Relaxed structures: I4/mmm Pr2O2Te(101) on F-43m GaAs(111)B

4 cells of Pr2O2Te(101) on 8 of GaAs(111)B, with [010] along [10-1]; the film is strained by +1.8% and −2.1% in the plane and +0.2% along its normal. The learned potential PET-MAD placed the film on the substrate, for up to three pairs of terminations. DFT then relaxed up to 6 Å on each side of the interface, with the rest of the substrate held and the rest of the film rigid, and the same atoms of each slab alone.

The interface (56 As, 56 Ga, 40 O, 40 Pr and 20 Te atoms), relaxed in r2SCAN+rVV10:
212
Lattice="7.9899 0 0 0 13.8389 0 0 0 53.76" pbc="T T F"
As 7.987 0.291 6.744
Ga 3.992 2.481 6.66
As 1.741 3.31 6.741
As 6.244 3.308 6.743
Ga 2.153 5.671 6.656
Ga 5.836 5.673 6.661
As 3.992 7.21 6.744
Ga 7.987 9.4 6.66
As 2.249 10.227 6.743
As 5.736 10.229 6.741
Ga 1.841 12.592 6.661
Ga 6.148 12.59 6.656
As 0 6.915 6.804
As 3.995 13.834 6.804
Ga 0.002 0.004 9.225
Ga 1.993 3.455 9.223
Ga 5.999 3.454 9.225
Ga 3.997 6.924 9.225
Ga 2.004 10.374 9.225
Ga 5.988 10.374 9.223
Ga 3.998 -0.001 9.3
Ga 0.003 6.918 9.3
As 1.993 1.155 10.09
As 6.001 1.155 10.091
As 0.002 4.604 10.09
As 3.996 4.611 10.08
As 2.006 8.074 10.091
As 5.988 8.075 10.09
As 0.001 11.53 10.08
As 3.997 11.524 10.09
Ga 1.998 1.153 12.527
Ga 5.992 1.153 12.527
Ga 0 4.613 12.527
Ga 3.995 4.613 12.527
Ga 1.998 8.073 12.527
Ga 5.992 8.073 12.527
Ga 0 11.532 12.527
Ga 3.995 11.532 12.527
As 0 2.307 13.342
As 3.995 2.307 13.342
As 1.998 5.766 13.342
As 5.992 5.766 13.342
As 0 9.226 13.342
As 3.995 9.226 13.342
As 1.998 12.686 13.342
As 5.992 12.686 13.342
Ga 0 2.307 15.788
Ga 3.995 2.307 15.788
Ga 1.998 5.766 15.788
Ga 5.992 5.766 15.788
Ga 0 9.226 15.788
Ga 3.995 9.226 15.788
Ga 1.998 12.686 15.788
Ga 5.992 12.686 15.788
As 0 0 16.604
As 3.995 0 16.604
As 1.998 3.46 16.604
As 5.992 3.46 16.604
As 0 6.919 16.604
As 3.995 6.919 16.604
As 1.998 10.379 16.604
As 5.992 10.379 16.604
Ga 0 0 19.05
Ga 3.995 0 19.05
Ga 1.998 3.46 19.05
Ga 5.992 3.46 19.05
Ga 0 6.919 19.05
Ga 3.995 6.919 19.05
Ga 1.998 10.379 19.05
Ga 5.992 10.379 19.05
As 1.998 1.153 19.866
As 5.992 1.153 19.866
As 0 4.613 19.866
As 3.995 4.613 19.866
As 1.998 8.073 19.866
As 5.992 8.073 19.866
As 0 11.532 19.866
As 3.995 11.532 19.866
Ga 1.998 1.153 22.312
Ga 5.992 1.153 22.312
Ga 0 4.613 22.312
Ga 3.995 4.613 22.312
Ga 1.998 8.073 22.312
Ga 5.992 8.073 22.312
Ga 0 11.532 22.312
Ga 3.995 11.532 22.312
As 0.004 2.305 23.093
As 1.987 5.771 23.097
As 5.986 5.755 23.14
As 7.986 9.225 23.093
As 2.004 12.674 23.14
As 6.003 12.69 23.098
As 3.979 2.318 23.175
As 4.011 9.238 23.174
Ga 7.921 2.276 25.516
Ga 1.877 5.829 25.523
Ga 0.068 9.195 25.517
Ga 6.112 12.748 25.523
Ga 5.914 5.679 25.594
Ga 2.075 12.598 25.594
Ga 4.119 2.264 25.652
Ga 3.87 9.183 25.651
As 1.934 3.507 26.345
As 6.054 10.427 26.345
As 3.887 6.852 26.441
As 4.101 13.772 26.442
As 7.863 6.906 26.455
As 0.125 13.827 26.455
As 6.049 3.416 26.599
As 1.94 10.335 26.599
Ga 1.231 3.952 28.64
Ga 6.75 10.872 28.641
Pr 6.726 1.236 28.842
Pr 1.255 8.156 28.843
Pr 2.772 0.709 28.995
Pr 5.21 7.629 28.997
O 0.934 2.211 29.324
O 7.048 9.13 29.325
O 4.658 1.86 29.393
O 3.323 8.779 29.395
Te 7.151 5.065 30.178
Te 0.831 11.984 30.178
Te 3.047 5.139 30.291
Te 4.934 12.058 30.291
O 6.909 1.376 31.222
O 1.072 8.295 31.223
O 2.823 1.234 31.311
O 5.157 8.154 31.313
Pr 4.831 2.455 31.591
Pr 3.15 9.374 31.592
Pr 0.9 2.494 31.727
Pr 7.081 9.414 31.728
Pr 1.059 6.494 32.811
Pr 6.921 13.414 32.81
Pr 5.049 6.443 32.891
Pr 2.932 13.363 32.891
O 0.933 0.7 33.244
O 4.926 0.711 33.214
O 3.055 7.63 33.215
O 7.048 7.619 33.245
Te 2.992 3.845 34.199
Te 6.987 3.845 34.199
Te 0.995 10.765 34.199
Te 4.989 10.765 34.199
O 2.992 0.06 35.168
O 6.987 0.06 35.168
O 0.994 6.979 35.168
O 4.989 6.979 35.168
Pr 0.994 1.224 35.537
Pr 4.989 1.224 35.537
Pr 2.992 8.144 35.537
Pr 6.987 8.144 35.537
Pr 0.994 5.221 36.758
Pr 4.989 5.221 36.758
Pr 2.992 12.141 36.758
Pr 6.987 12.141 36.758
O 2.992 6.385 37.127
O 6.987 6.385 37.127
O 0.994 13.305 37.127
O 4.989 13.305 37.127
Te 2.992 2.6 38.096
Te 6.987 2.6 38.096
Te 0.995 9.52 38.096
Te 4.989 9.52 38.096
O 0.994 5.734 39.066
O 4.989 5.734 39.066
O 2.992 12.653 39.066
O 6.987 12.653 39.066
Pr 2.992 6.898 39.435
Pr 6.987 6.898 39.435
Pr 0.994 13.818 39.435
Pr 4.989 13.818 39.435
Pr 0.994 3.976 40.657
Pr 4.989 3.976 40.657
Pr 2.992 10.896 40.657
Pr 6.987 10.896 40.657
O 2.992 5.14 41.025
O 6.987 5.14 41.025
O 0.994 12.059 41.025
O 4.989 12.059 41.025
Te 2.992 1.355 41.995
Te 6.987 1.355 41.995
Te 0.995 8.274 41.995
Te 4.989 8.274 41.995
O 0.994 4.494 42.986
O 4.989 4.494 42.986
O 2.992 11.413 42.986
O 6.987 11.413 42.986
Pr 2.992 5.719 43.303
Pr 6.987 5.719 43.303
Pr 0.994 12.639 43.303
Pr 4.989 12.639 43.303
Pr 0.994 2.753 44.668
Pr 4.989 2.753 44.668
Pr 2.992 9.673 44.668
Pr 6.987 9.673 44.668
O 2.992 3.96 44.941
O 6.987 3.96 44.941
O 0.995 10.879 44.941
O 4.99 10.879 44.941
Te 2.992 0.228 45.95
Te 6.987 0.228 45.95
Te 0.995 7.147 45.95
Te 4.99 7.147 45.95
O 0.994 3.65 46.929
O 4.989 3.65 46.929
O 2.992 10.569 46.929
O 6.987 10.569 46.929
Pr 2.992 4.7 47.052
Pr 6.987 4.7 47.052
Pr 0.995 11.619 47.052
Pr 4.99 11.619 47.052

The strained slab of I4/mmm Pr2O2Te(101) alone (40 O, 40 Pr and 20 Te atoms), relaxed in r2SCAN+rVV10:
100
Lattice="7.9899 0 0 0 13.8389 0 0 0 32" pbc="T T F"
Pr 2.991 0.486 7.112
Pr 6.986 0.486 7.112
Pr 0.994 7.406 7.112
Pr 4.989 7.406 7.112
O 0.994 1.575 7.153
O 4.989 1.575 7.153
O 2.991 8.494 7.153
O 6.986 8.494 7.153
Te 2.991 5.019 8.232
Te 6.986 5.019 8.232
Te 0.994 11.939 8.232
Te 4.989 11.939 8.232
O 2.991 1.271 9.187
O 6.986 1.271 9.187
O 0.994 8.19 9.187
O 4.989 8.19 9.187
Pr 0.994 2.457 9.417
Pr 4.989 2.457 9.417
Pr 2.991 9.377 9.417
Pr 6.986 9.377 9.417
Pr 0.994 6.443 10.811
Pr 4.989 6.443 10.811
Pr 2.991 13.363 10.811
Pr 6.986 13.363 10.811
O 0.994 0.75 11.117
O 4.989 0.75 11.117
O 2.991 7.67 11.117
O 6.986 7.67 11.117
Te 2.992 3.868 12.102
Te 6.986 3.868 12.102
Te 0.994 10.787 12.102
Te 4.989 10.787 12.102
O 2.991 0.082 13.072
O 6.986 0.082 13.072
O 0.994 7.002 13.072
O 4.989 7.002 13.072
Pr 0.994 1.246 13.44
Pr 4.989 1.246 13.44
Pr 2.991 8.166 13.44
Pr 6.986 8.166 13.44
Pr 0.994 5.244 14.662
Pr 4.989 5.244 14.662
Pr 2.991 12.163 14.662
Pr 6.986 12.163 14.662
O 2.991 6.408 15.03
O 6.986 6.408 15.03
O 0.994 13.327 15.03
O 4.989 13.327 15.03
Te 2.992 2.622 16
Te 6.986 2.622 16
Te 0.994 9.542 16
Te 4.989 9.542 16
O 0.994 5.756 16.97
O 4.989 5.756 16.97
O 2.991 12.676 16.97
O 6.986 12.676 16.97
Pr 0.994 0.001 17.338
Pr 4.989 0.001 17.338
Pr 2.991 6.92 17.338
Pr 6.986 6.92 17.338
Pr 0.994 3.998 18.56
Pr 4.989 3.998 18.56
Pr 2.991 10.918 18.56
Pr 6.986 10.918 18.56
O 2.991 5.162 18.928
O 6.986 5.162 18.928
O 0.994 12.082 18.928
O 4.989 12.082 18.928
Te 2.992 1.377 19.898
Te 6.986 1.377 19.898
Te 0.994 8.296 19.898
Te 4.989 8.296 19.898
O 0.994 4.516 20.89
O 4.989 4.516 20.89
O 2.991 11.435 20.89
O 6.986 11.435 20.89
Pr 2.991 5.741 21.206
Pr 6.986 5.741 21.206
Pr 0.994 12.661 21.206
Pr 4.989 12.661 21.206
Pr 0.994 2.775 22.571
Pr 4.989 2.775 22.571
Pr 2.991 9.695 22.571
Pr 6.986 9.695 22.571
O 2.992 3.982 22.844
O 6.987 3.982 22.844
O 0.994 10.902 22.844
O 4.989 10.902 22.844
Te 2.992 0.25 23.853
Te 6.987 0.25 23.853
Te 0.994 7.169 23.853
Te 4.989 7.169 23.853
O 0.994 3.672 24.833
O 4.989 3.672 24.833
O 2.991 10.591 24.833
O 6.986 10.591 24.833
Pr 2.992 4.722 24.955
Pr 6.987 4.722 24.955
Pr 0.994 11.642 24.955
Pr 4.989 11.642 24.955

The interface (56 As, 56 Ga, 40 O, 40 Pr and 20 Te atoms), relaxed in r2SCAN+rVV10:
212
Lattice="7.9899 0 0 0 13.8389 0 0 0 57.6" pbc="T T F"
As 5.987 5.761 7.168
As 1.992 12.681 7.168
Ga 5.987 3.704 8.726
Ga 4.208 6.794 8.735
Ga 7.767 6.79 8.737
Ga 1.992 10.624 8.726
Ga 0.213 13.713 8.735
Ga 3.772 13.71 8.737
As 5.984 1.148 9.255
As 1.989 8.068 9.255
Ga 1.994 3.463 9.61
Ga 5.989 10.382 9.61
As 1.994 1.129 9.874
As 4.017 4.624 9.878
As 7.96 4.619 9.875
As 5.988 8.049 9.874
As 0.022 11.543 9.878
As 3.965 11.538 9.875
Ga 5.992 1.155 11.972
Ga 1.997 8.075 11.972
Ga 1.997 1.166 12.296
Ga 0.011 4.606 12.296
Ga 3.985 4.607 12.299
Ga 5.992 8.085 12.296
Ga 4.006 11.526 12.296
Ga 7.98 11.526 12.299
As 0 2.307 13.03
As 3.995 2.307 13.03
As 1.998 5.766 13.03
As 5.992 5.766 13.03
As 0 9.226 13.03
As 3.995 9.226 13.03
As 1.998 12.686 13.03
As 5.992 12.686 13.03
Ga 0 2.307 15.477
Ga 3.995 2.307 15.477
Ga 1.998 5.766 15.477
Ga 5.992 5.766 15.477
Ga 0 9.226 15.477
Ga 3.995 9.226 15.477
Ga 1.998 12.686 15.477
Ga 5.992 12.686 15.477
As 0 0 16.292
As 3.995 0 16.292
As 1.998 3.46 16.292
As 5.992 3.46 16.292
As 0 6.919 16.292
As 3.995 6.919 16.292
As 1.998 10.379 16.292
As 5.992 10.379 16.292
Ga 0 0 18.738
Ga 3.995 0 18.738
Ga 1.998 3.46 18.738
Ga 5.992 3.46 18.738
Ga 0 6.919 18.738
Ga 3.995 6.919 18.738
Ga 1.998 10.379 18.738
Ga 5.992 10.379 18.738
As 1.998 1.153 19.554
As 5.992 1.153 19.554
As 0 4.613 19.554
As 3.995 4.613 19.554
As 1.998 8.073 19.554
As 5.992 8.073 19.554
As 0 11.532 19.554
As 3.995 11.532 19.554
Ga 1.998 1.153 22
Ga 5.992 1.153 22
Ga 0 4.613 22
Ga 3.995 4.613 22
Ga 1.998 8.073 22
Ga 5.992 8.073 22
Ga 0 11.532 22
Ga 3.995 11.532 22
As 0 2.307 22.816
As 3.995 2.307 22.816
As 1.998 5.766 22.816
As 5.992 5.766 22.816
As 0 9.226 22.816
As 3.995 9.226 22.816
As 1.998 12.686 22.816
As 5.992 12.686 22.816
Ga 0.021 2.282 25.27
Ga 4.001 2.316 25.267
Ga 2.021 5.79 25.276
Ga 5.989 5.795 25.273
Ga 0.002 9.235 25.271
Ga 3.987 9.208 25.268
Ga 1.984 12.701 25.269
Ga 6.007 12.707 25.266
As 6.028 3.476 26.05
As 1.994 3.482 26.091
As 0.011 6.919 26.125
As 4.006 6.927 26.104
As 2.012 10.399 26.088
As 5.969 10.397 26.059
As 0.002 13.834 26.099
As 3.995 13.833 26.1
Ga 5.583 3.227 28.416
Ga 6.401 10.175 28.435
Ga 4.014 0.429 28.506
Ga 2.458 3.236 28.471
Ga 0 7.395 28.534
Ga 1.589 10.18 28.479
Ga 0.008 13.803 28.543
Ga 4.011 6.889 28.552
As 1.95 1.117 29.546
As 6.07 1.135 29.545
As 4.053 4.655 29.615
As 2.08 8.075 29.585
As 5.927 8.096 29.59
As 7.966 11.572 29.621
Pr 7.441 9.485 32.323
Pr 1.392 2.522 32.433
Pr 5.385 2.591 32.381
Pr 3.446 9.395 32.391
O 5.419 10.515 32.547
O 3.369 3.601 32.644
O 7.403 3.627 32.568
O 1.479 10.501 32.578
Te 7.413 0.087 33.625
Te 3.439 0.098 33.686
Te 1.407 7.006 33.708
Te 5.42 6.998 33.672
O 7.428 10.154 34.527
O 1.398 3.236 34.608
O 5.412 3.245 34.583
O 3.441 10.136 34.558
Pr 3.401 4.413 34.831
Pr 7.402 4.417 34.817
Pr 1.444 11.321 34.771
Pr 5.43 11.323 34.767
Pr 1.417 1.515 36.202
Pr 5.415 1.523 36.19
Pr 3.428 8.448 36.192
Pr 7.423 8.46 36.177
O 3.417 2.725 36.544
O 7.409 2.727 36.542
O 1.429 9.662 36.526
O 5.427 9.661 36.525
Te 1.424 5.85 37.505
Te 5.419 5.85 37.505
Te 3.422 12.77 37.505
Te 7.417 12.77 37.505
O 1.424 2.064 38.475
O 5.419 2.064 38.475
O 3.421 8.984 38.475
O 7.416 8.984 38.475
Pr 3.422 3.229 38.843
Pr 7.417 3.229 38.843
Pr 1.424 10.148 38.843
Pr 5.419 10.148 38.843
Pr 1.424 0.307 40.065
Pr 5.419 0.307 40.065
Pr 3.421 7.226 40.065
Pr 7.416 7.226 40.065
O 3.421 1.47 40.433
O 7.416 1.47 40.433
O 1.424 8.39 40.433
O 5.419 8.39 40.433
Te 1.424 4.605 41.403
Te 5.419 4.605 41.403
Te 3.422 11.524 41.403
Te 7.417 11.524 41.403
O 1.424 0.819 42.373
O 5.419 0.819 42.373
O 3.421 7.739 42.373
O 7.416 7.739 42.373
Pr 3.422 1.983 42.741
Pr 7.417 1.983 42.741
Pr 1.424 8.903 42.741
Pr 5.419 8.903 42.741
Pr 3.421 5.981 43.963
Pr 7.416 5.981 43.963
Pr 1.424 12.9 43.963
Pr 5.419 12.9 43.963
O 3.421 0.225 44.331
O 7.416 0.225 44.331
O 1.424 7.145 44.331
O 5.419 7.145 44.331
Te 1.424 3.359 45.301
Te 5.419 3.359 45.301
Te 3.422 10.279 45.301
Te 7.417 10.279 45.301
O 3.422 6.498 46.293
O 7.417 6.498 46.293
O 1.424 13.418 46.293
O 5.419 13.418 46.293
Pr 3.422 0.804 46.609
Pr 7.416 0.804 46.609
Pr 1.424 7.724 46.609
Pr 5.419 7.724 46.609
Pr 3.422 4.758 47.974
Pr 7.417 4.758 47.974
Pr 1.424 11.677 47.974
Pr 5.419 11.677 47.974
O 1.425 5.964 48.247
O 5.42 5.964 48.247
O 3.422 12.884 48.247
O 7.417 12.884 48.247
Te 1.425 2.232 49.256
Te 5.42 2.232 49.256
Te 3.422 9.152 49.256
Te 7.417 9.152 49.256
O 3.422 5.654 50.236
O 7.416 5.654 50.236
O 1.424 12.574 50.236
O 5.419 12.574 50.236
Pr 1.424 6.705 50.358
Pr 5.419 6.705 50.358
Pr 3.422 13.624 50.358
Pr 7.417 13.624 50.358
